Relaxed crystal structures

Mg31BeSe32 (P-43m), relaxed in HSEsol:
{"group": "P-43m", "cell": {"a": 11.786}, "sites": [["Be", "1a", 0, 0, 0], ["Mg", "1b", 0.5, 0.5, 0.5], ["Mg", "3c", 0, 0.5, 0.5], ["Mg", "3d", 0.5, 0, 0], ["Mg", "12i", 0.2451, 0.2451, -0.0001], ["Mg", "12i", 0.2496, 0.2496, 0.4994], ["Se", "4e", 0.1118, 0.1118, 0.1118], ["Se", "4e", 0.6252, 0.6252, 0.6252], ["Se", "12i", 0.3725, 0.3725, 0.1234], ["Se", "12i", 0.1248, 0.1248, 0.6252]]}

CuMg30BSe32 (P-43m), relaxed in HSEsol:
{"group": "P-43m", "cell": {"a": 11.742}, "sites": [["B", "1a", 0, 0, 0], ["Cu", "1b", 0.5, 0.5, 0.5], ["Mg", "3c", 0, 0.5, 0.5], ["Mg", "3d", 0.5, 0, 0], ["Mg", "12i", 0.2456, 0.2456, -0.0039], ["Mg", "12i", 0.2539, 0.2539, 0.5007], ["Se", "4e", 0.1035, 0.1035, 0.1035], ["Se", "4e", 0.6204, 0.6204, 0.6204], ["Se", "12i", 0.3709, 0.3709, 0.1228], ["Se", "12i", 0.1254, 0.1254, 0.6238]]}

Mg31BAsSe31 (R3m), relaxed in HSEsol:
{"group": "R3m", "cell": {"a": 16.646, "c": 20.373}, "sites": [["B", "3a", 0, 0, 0.0033], ["As", "3a", 0, 0, 0.1039], ["Mg", "3a", 0, 0, 0.4998], ["Mg", "9b", -0.1662, 0.1662, 0.1666], ["Mg", "9b", 0.1665, -0.1665, 0.333], ["Mg", "9b", 0.0799, -0.0799, 0.1596], ["Mg", "9b", -0.0806, 0.0806, -0.164], ["Mg", "18c", 0.2426, -0.0017, 0.0017], ["Mg", "9b", -0.0827, 0.0827, 0.3321], ["Mg", "9b", -0.2494, 0.2494, -0.0002], ["Mg", "18c", 0.0829, -0.3345, 0.1671], ["Se", "3a", 0, 0, 0.6253], ["Se", "9b", -0.1669, 0.1669, 0.2917], ["Se", "9b", 0.1688, -0.1688, 0.4599], ["Se", "9b", 0.0832, -0.0832, 0.2879], ["Se", "9b", -0.0692, 0.0692, -0.0358], ["Se", "18c", 0.2511, -0.0002, 0.1257], ["Se", "9b", -0.0834, 0.0834, 0.4581], ["Se", "9b", -0.2497, 0.2497, 0.125], ["Se", "18c", 0.0783, -0.3368, 0.2927]]}

Mg31GaAsSe31 (R3m), relaxed in HSEsol:
{"group": "R3m", "cell": {"a": 16.728, "c": 20.471}, "sites": [["Ga", "3a", 0, 0, 0.0087], ["As", "3a", 0, 0, 0.1232], ["Mg", "3a", 0, 0, 0.5], ["Mg", "9b", -0.1662, 0.1662, 0.1666], ["Mg", "9b", 0.1668, -0.1668, 0.3338], ["Mg", "9b", 0.0829, -0.0829, 0.1646], ["Mg", "9b", -0.0822, 0.0822, -0.1667], ["Mg", "18c", 0.2481, -0.0012, 0.0012], ["Mg", "9b", -0.0829, 0.0829, 0.3328], ["Mg", "9b", -0.2499, 0.2499, 0.0001], ["Mg", "18c", 0.0835, -0.334, 0.167], ["Se", "3a", 0, 0, 0.6253], ["Se", "9b", -0.1667, 0.1667, 0.2917], ["Se", "9b", 0.1676, -0.1676, 0.4595], ["Se", "9b", 0.0838, -0.0838, 0.2912], ["Se", "9b", -0.0786, 0.0786, -0.0399], ["Se", "18c", 0.2517, -0.0002, 0.1254], ["Se", "9b", -0.0832, 0.0832, 0.4583], ["Se", "9b", -0.2498, 0.2498, 0.1251], ["Se", "18c", 0.0817, -0.3347, 0.2922]]}

CuMg30BSe32 (Cm), relaxed in HSEsol:
{"group": "Cm", "cell": {"a": 16.599, "b": 16.613, "c": 11.742, "beta": 89.98}, "sites": [["B", "2a", 0.0014, 0, 0.0012], ["Cu", "2a", 0.2407, 0, -0.0018], ["Mg", "2a", 0.4944, 0, 0.0022], ["Mg", "2a", 0.7546, 0, -0.0028], ["Mg", "4b", -0.0002, 0.2448, 0.0033], ["Mg", "4b", 0.2501, 0.2465, -0.0023], ["Mg", "2a", 0.0007, 0, 0.499], ["Mg", "2a", 0.2496, 0, 0.4987], ["Mg", "2a", 0.4992, 0, 0.4998], ["Mg", "2a", 0.7499, 0, 0.4989], ["Mg", "4b", 0, 0.2498, 0.501], ["Mg", "4b", 0.2496, 0.2494, 0.5003], ["Mg", "4b", 0.1221, 0.1213, 0.2391], ["Mg", "4b", 0.3731, 0.1213, 0.2459], ["Mg", "4b", 0.6249, 0.1244, 0.2494], ["Mg", "4b", 0.8798, 0.1243, 0.2448], ["Mg", "4b", 0.1272, 0.1195, 0.7593], ["Mg", "4b", 0.3721, 0.1248, 0.754], ["Mg", "4b", 0.6241, 0.1261, 0.7508], ["Mg", "4b", 0.876, 0.121, 0.7553], ["Se", "2a", 0.1062, 0, 0.0977], ["Se", "2a", 0.3642, 0, 0.1174], ["Se", "2a", 0.6272, 0, 0.1217], ["Se", "2a", 0.8964, 0, 0.104], ["Se", "4b", 0.1254, 0.2503, 0.1243], ["Se", "4b", 0.3744, 0.25, 0.125], ["Se", "2a", 0.1243, 0, 0.6251], ["Se", "2a", 0.3744, 0, 0.6256], ["Se", "2a", 0.625, 0, 0.6254], ["Se", "2a", 0.8755, 0, 0.6242], ["Se", "4b", 0.124, 0.246, 0.63], ["Se", "4b", 0.3756, 0.2526, 0.6295], ["Se", "4b", 0.2463, 0.1243, 0.3707], ["Se", "4b", 0.4989, 0.1253, 0.3741], ["Se", "4b", 0.753, 0.1242, 0.371], ["Se", "4b", 0.0015, 0.1247, 0.3739], ["Se", "4b", 0.2499, 0.1203, 0.8814], ["Se", "4b", 0.4995, 0.1289, 0.8774], ["Se", "4b", 0.75, 0.1257, 0.8761], ["Se", "4b", -0.0003, 0.1034, 0.8964]]}

Mg31BeSe31S (Cm), relaxed in HSEsol:
{"group": "Cm", "cell": {"a": 16.645, "b": 16.648, "c": 11.766, "beta": 89.99}, "sites": [["Be", "2a", 0.0002, 0, -0.0007], ["Mg", "2a", 0.2451, 0, -0.0003], ["Mg", "2a", 0.5, 0, 0], ["Mg", "2a", 0.755, 0, -0.0002], ["Mg", "4b", 0.0003, 0.2447, -0.0005], ["Mg", "4b", 0.2499, 0.2494, -0.0007], ["Mg", "2a", 0.0047, 0, 0.5046], ["Mg", "2a", 0.2448, 0, 0.5044], ["Mg", "2a", 0.4992, 0, 0.5004], ["Mg", "2a", 0.7513, 0, 0.4999], ["Mg", "4b", 0.0001, 0.2494, 0.5004], ["Mg", "4b", 0.2499, 0.2498, 0.5], ["Mg", "4b", 0.1225, 0.1225, 0.2453], ["Mg", "4b", 0.3739, 0.1247, 0.2505], ["Mg", "4b", 0.6256, 0.125, 0.2497], ["Mg", "4b", 0.8781, 0.1223, 0.2457], ["Mg", "4b", 0.1226, 0.1181, 0.7505], ["Mg", "4b", 0.3749, 0.1254, 0.7504], ["Mg", "4b", 0.6249, 0.1262, 0.75], ["Mg", "4b", 0.8776, 0.1224, 0.7549], ["Se", "2a", 0.1118, 0, 0.1117], ["Se", "2a", 0.3724, 0, 0.1236], ["Se", "2a", 0.6275, 0, 0.1234], ["Se", "2a", 0.8885, 0, 0.1115], ["Se", "4b", 0.1251, 0.2496, 0.1248], ["Se", "4b", 0.375, 0.2502, 0.1249], ["S", "2a", 0.1246, 0, 0.6258], ["Se", "2a", 0.3732, 0, 0.6248], ["Se", "2a", 0.6252, 0, 0.6251], ["Se", "2a", 0.877, 0, 0.625], ["Se", "4b", 0.1245, 0.2464, 0.6277], ["Se", "4b", 0.3754, 0.252, 0.6274], ["Se", "4b", 0.2473, 0.1235, 0.3743], ["Se", "4b", 0.4999, 0.1252, 0.375], ["Se", "4b", 0.7522, 0.1246, 0.3727], ["Se", "4b", 0.0006, 0.1237, 0.3763], ["Se", "4b", 0.2489, 0.1244, 0.8737], ["Se", "4b", 0.5, 0.1275, 0.8764], ["Se", "4b", 0.7503, 0.1251, 0.875], ["Se", "4b", 0.0009, 0.1113, 0.8869]]}

Mg20BeSe20S (P1), relaxed in HSEsol:
{"group": "P1", "cell": {"a": 9.266, "b": 9.261, "c": 13.117, "alpha": 98.1, "beta": 98.15, "gamma": 72.57}, "sites": [["Be", "1a", -0.001, 0.0003, 0.0002], ["Mg", "1a", 0.6673, 0.8169, 0.0408], ["Mg", "1a", 0.3284, 0.6249, 0.0924], ["Mg", "1a", -0.0011, 0.4195, 0.1392], ["Mg", "1a", 0.6697, 0.234, 0.1857], ["Mg", "1a", 0.3268, 0.0447, 0.2329], ["Mg", "1a", 0.0003, 0.8564, 0.278], ["Mg", "1a", 0.6672, 0.6665, 0.3314], ["Mg", "1a", 0.3347, 0.4733, 0.379], ["Mg", "1a", -0.0011, 0.2839, 0.4316], ["Mg", "1a", 0.6647, 0.0947, 0.476], ["Mg", "1a", 0.3355, 0.9058, 0.526], ["Mg", "1a", 0.0002, 0.7175, 0.5709], ["Mg", "1a", 0.6645, 0.5255, 0.6222], ["Mg", "1a", 0.3326, 0.3365, 0.6693], ["Mg", "1a", -0.0016, 0.1424, 0.7222], ["Mg", "1a", 0.6662, 0.9536, 0.7717], ["Mg", "1a", 0.3344, 0.7721, 0.8176], ["Mg", "1a", 0.0003, 0.5811, 0.86], ["Mg", "1a", 0.6695, 0.3743, 0.9085], ["Mg", "1a", 0.3303, 0.1792, 0.9512], ["Se", "1a", 0.1493, 0.1479, 0.0736], ["Se", "1a", 0.8485, 0.9784, 0.1159], ["Se", "1a", 0.5039, 0.7863, 0.1741], ["Se", "1a", 0.1658, 0.5892, 0.2229], ["Se", "1a", 0.8338, 0.4016, 0.2743], ["Se", "1a", 0.4998, 0.2088, 0.3166], ["Se", "1a", 0.1669, 0.0217, 0.3693], ["Se", "1a", 0.835, 0.8347, 0.4128], ["Se", "1a", 0.5008, 0.6421, 0.464], ["Se", "1a", 0.1672, 0.4526, 0.5121], ["Se", "1a", 0.8318, 0.2607, 0.5647], ["Se", "1a", 0.5035, 0.0728, 0.6129], ["Se", "1a", 0.1688, 0.8827, 0.6582], ["Se", "1a", 0.8319, 0.6943, 0.7028], ["Se", "1a", 0.4986, 0.5044, 0.7566], ["Se", "1a", 0.1645, 0.3145, 0.8008], ["Se", "1a", 0.8475, 0.1069, 0.8628], ["S", "1a", 0.4992, 0.9309, 0.894], ["Se", "1a", 0.1505, 0.7672, 0.9466], ["Se", "1a", 0.8314, 0.5492, 0.9875], ["Se", "1a", 0.4908, 0.3558, 0.0346]]}

CuMg30BSe32 (C2), relaxed in HSEsol:
{"group": "C2", "cell": {"a": 29.946, "b": 11.709, "c": 9.283, "beta": 97.12}, "sites": [["B", "2a", 0, -0.0007, 0], ["Cu", "2a", 0, 0.4987, 0], ["Mg", "4c", 0.0611, -0.0049, 0.6372], ["Mg", "4c", 0.1207, 0.0045, 0.2486], ["Mg", "4c", 0.1886, 0.0013, 0.8779], ["Mg", "4c", 0.2492, -0.0004, 0.4963], ["Mg", "4c", 0.3164, 0.0008, 0.1236], ["Mg", "4c", 0.3772, -0.0011, 0.751], ["Mg", "4c", 0.4399, -0.0001, 0.3762], ["Mg", "4c", 0.0321, 0.2467, 0.3032], ["Mg", "4c", 0.0908, 0.2486, 0.9484], ["Mg", "4c", 0.1557, 0.2499, 0.565], ["Mg", "4c", 0.2188, 0.2504, 0.1897], ["Mg", "4c", 0.2821, 0.2522, 0.8138], ["Mg", "4c", 0.345, 0.2499, 0.4385], ["Mg", "4c", 0.4108, 0.2509, 0.0677], ["Mg", "4c", 0.4722, 0.2502, 0.6962], ["Se", "4c", 0.0258, 0.1032, 0.8457], ["Se", "4c", 0.0917, 0.1224, 0.4479], ["Se", "4c", 0.1555, 0.1251, 0.0647], ["Se", "4c", 0.2195, 0.1259, 0.6875], ["Se", "4c", 0.2824, 0.1244, 0.3107], ["Se", "4c", 0.3466, 0.1311, 0.9359], ["Se", "4c", 0.4084, 0.1287, 0.5657], ["Se", "4c", 0.4701, 0.1173, 0.1811], ["Se", "2b", 0, 0.8746, 0.5], ["Se", "2b", 0, 0.3629, 0.5], ["Se", "4c", 0.0514, 0.8957, 0.1041], ["Se", "4c", 0.1257, 0.8753, 0.7547], ["Se", "4c", 0.1842, 0.8778, 0.3705], ["Se", "4c", 0.2519, 0.8769, 0.0017], ["Se", "4c", 0.3128, 0.876, 0.6224], ["Se", "4c", 0.3783, 0.8699, 0.2476], ["Se", "4c", 0.4404, 0.8794, 0.877]]}

Mg20BeSe21 (P1), relaxed in HSEsol:
{"group": "P1", "cell": {"a": 9.295, "b": 9.279, "c": 13.14, "alpha": 98.1, "beta": 98.16, "gamma": 72.57}, "sites": [["Be", "1a", -0.0012, 0.0008, 0.0004], ["Mg", "1a", 0.6728, 0.8132, 0.0465], ["Mg", "1a", 0.3276, 0.6269, 0.0931], ["Mg", "1a", -0.0015, 0.4194, 0.1409], ["Mg", "1a", 0.6694, 0.2347, 0.1853], ["Mg", "1a", 0.3271, 0.0451, 0.2334], ["Mg", "1a", 0.0016, 0.857, 0.2787], ["Mg", "1a", 0.6668, 0.6659, 0.3327], ["Mg", "1a", 0.3347, 0.4731, 0.3785], ["Mg", "1a", -0.001, 0.2834, 0.4317], ["Mg", "1a", 0.6653, 0.0952, 0.4744], ["Mg", "1a", 0.3359, 0.9049, 0.526], ["Mg", "1a", 0.0003, 0.716, 0.5687], ["Mg", "1a", 0.6646, 0.5246, 0.6221], ["Mg", "1a", 0.3329, 0.3349, 0.6682], ["Mg", "1a", -0.0003, 0.1429, 0.722], ["Mg", "1a", 0.6725, 0.9546, 0.7667], ["Mg", "1a", 0.3279, 0.766, 0.8144], ["Mg", "1a", -0.0027, 0.5824, 0.86], ["Mg", "1a", 0.6688, 0.3743, 0.9085], ["Mg", "1a", 0.3238, 0.189, 0.9533], ["Se", "1a", 0.1481, 0.1487, 0.0751], ["Se", "1a", 0.8499, 0.9795, 0.1171], ["Se", "1a", 0.5035, 0.7862, 0.1764], ["Se", "1a", 0.1653, 0.5897, 0.223], ["Se", "1a", 0.8331, 0.4017, 0.2753], ["Se", "1a", 0.4997, 0.2095, 0.3158], ["Se", "1a", 0.1677, 0.0218, 0.3698], ["Se", "1a", 0.8346, 0.8348, 0.4118], ["Se", "1a", 0.5004, 0.6413, 0.4646], ["Se", "1a", 0.1677, 0.4515, 0.5112], ["Se", "1a", 0.8321, 0.2602, 0.5646], ["Se", "1a", 0.5037, 0.0727, 0.6102], ["Se", "1a", 0.1665, 0.8824, 0.6563], ["Se", "1a", 0.8333, 0.6926, 0.7009], ["Se", "1a", 0.4989, 0.5015, 0.7556], ["Se", "1a", 0.1628, 0.3176, 0.7997], ["Se", "1a", 0.8494, 0.1083, 0.8628], ["Se", "1a", 0.4989, 0.9311, 0.8935], ["Se", "1a", 0.148, 0.7669, 0.9471], ["Se", "1a", 0.8323, 0.5468, 0.9884], ["Se", "1a", 0.4904, 0.3592, 0.0354]]}
